Relaxed structures: Ca3BAsO3

In Ca3BAsO3, every Ca atom was replaced by Mg, Sr or Cd. Each began in the structure of Ca3BAsO3, and the atoms and the lattice relaxed within its symmetry.

Mg3BAsO3 (P63/mmc), unstable to distortion according to a learned potential, relaxed in r2SCAN:
{"group": "P6_3/mmc", "cell": {"a": 4.832, "c": 10.689}, "sites": [["As", "2a", 0, 0, 0], ["B", "2c", "1/3", "2/3", 0.25], ["Mg", "2b", 0, 0, 0.25], ["Mg", "4f", "1/3", "2/3", 0.6127], ["O", "6h", 0.0103, 0.5051, 0.25]]}

Sr3BAsO3 (P63/mmc), relaxed in PBEsol:
{"group": "P6_3/mmc", "cell": {"a": 5.253, "c": 12.846}, "sites": [["As", "2a", 0, 0, 0], ["B", "2c", "1/3", "2/3", 0.25], ["O", "6h", 0.0293, 0.5146, 0.25], ["Sr", "2b", 0, 0, 0.25], ["Sr", "4f", "1/3", "2/3", 0.6033]]}

Cd3BAsO3 (P63/mmc), unstable to distortion according to a learned potential, relaxed in PBEsol:
{"group": "P6_3/mmc", "cell": {"a": 5.009, "c": 10.911}, "sites": [["As", "2a", 0, 0, 0], ["B", "2c", "1/3", "2/3", 0.25], ["Cd", "2b", 0, 0, 0.25], ["Cd", "4f", "1/3", "2/3", 0.5891], ["O", "6h", 0.0177, 0.5089, 0.25]]}

Cd3BAsO3 (P63/mmc), held on the lattice of Ca3BAsO3, relaxed in r2SCAN:
{"group": "P6_3/mmc", "cell": {"a": 5.072, "c": 12.117}, "sites": [["As", "2a", 0, 0, 0], ["B", "2c", "1/3", "2/3", 0.25], ["Cd", "2b", 0, 0, 0.25], ["Cd", "4f", "1/3", "2/3", 0.6018], ["O", "6h", 0.0209, 0.5104, 0.25]]}

Cd3BAsO3 (P63/mmc), held on the lattice of Ca3BAsO3, relaxed in PBEsol:
{"group": "P6_3/mmc", "cell": {"a": 5.053, "c": 11.993}, "sites": [["As", "2a", 0, 0, 0], ["B", "2c", "1/3", "2/3", 0.25], ["Cd", "2b", 0, 0, 0.25], ["Cd", "4f", "1/3", "2/3", 0.6], ["O", "6h", 0.0189, 0.5095, 0.25]]}
